Relaxed structures: Fm-3m LaTe(100) on Fm-3m TaN(100)

1 cell of LaTe(100) on 2 of TaN(100), with [01-1] along [001]; the film is strained by −4.0% and −4.0% in the plane and +0.8% along its normal. The learned potential PET-MAD placed the film on the substrate, for up to three pairs of terminations. DFT then relaxed up to 6 Å on each side of the interface, with the rest of the substrate held and the rest of the film rigid, and the same atoms of each slab alone.

The interface (4 La, 12 N, 12 Ta and 4 Te atoms), relaxed in r2SCAN+rVV10:
32
Lattice="3.1032 3.1032 0 -3.1032 3.1032 0 0 0 38.4" pbc="T T F"
N -0.277 3.003 6.771
N 2.826 3.003 6.771
Ta 1.272 1.448 7.133
Ta 1.272 4.551 7.133
Ta -0.238 3.025 9.058
Ta 2.865 3.025 9.058
N 1.314 1.476 9.309
N 1.314 4.58 9.309
N -0.301 3.011 11.313
N 2.802 3.011 11.313
Ta 1.259 1.462 11.524
Ta 1.259 4.565 11.524
Ta -0.01 3.086 13.483
Ta -0.009 6.188 13.481
N -1.576 4.628 13.807
N 1.536 4.635 13.757
N -0.091 3.046 15.783
N 3.03 3.072 15.781
Ta 1.455 4.6 15.943
Ta 1.476 1.518 16.027
Ta -0.06 3.083 17.923
Ta 3.042 3.074 17.921
N 1.49 4.633 18.16
N 1.486 1.523 18.388
La 1.461 1.535 20.899
Te 1.46 4.638 21.407
Te 1.453 1.537 24.49
La 1.453 4.64 24.628
Te 1.449 4.645 27.741
La 1.448 1.542 27.972
La 1.443 4.653 30.842
Te 1.444 1.549 31.375

The strained slab of Fm-3m LaTe(100) alone (4 La and 4 Te atoms), relaxed in r2SCAN+rVV10:
8
Lattice="3.1032 3.1032 0 -3.1032 3.1032 0 0 0 24" pbc="T T F"
Te 1.311 4.568 6.726
La 1.311 1.465 7.404
La 1.311 4.567 10.081
Te 1.311 1.464 10.566
Te 1.312 4.565 13.526
La 1.312 1.462 13.758
La 1.307 4.573 16.627
Te 1.307 1.468 17.16
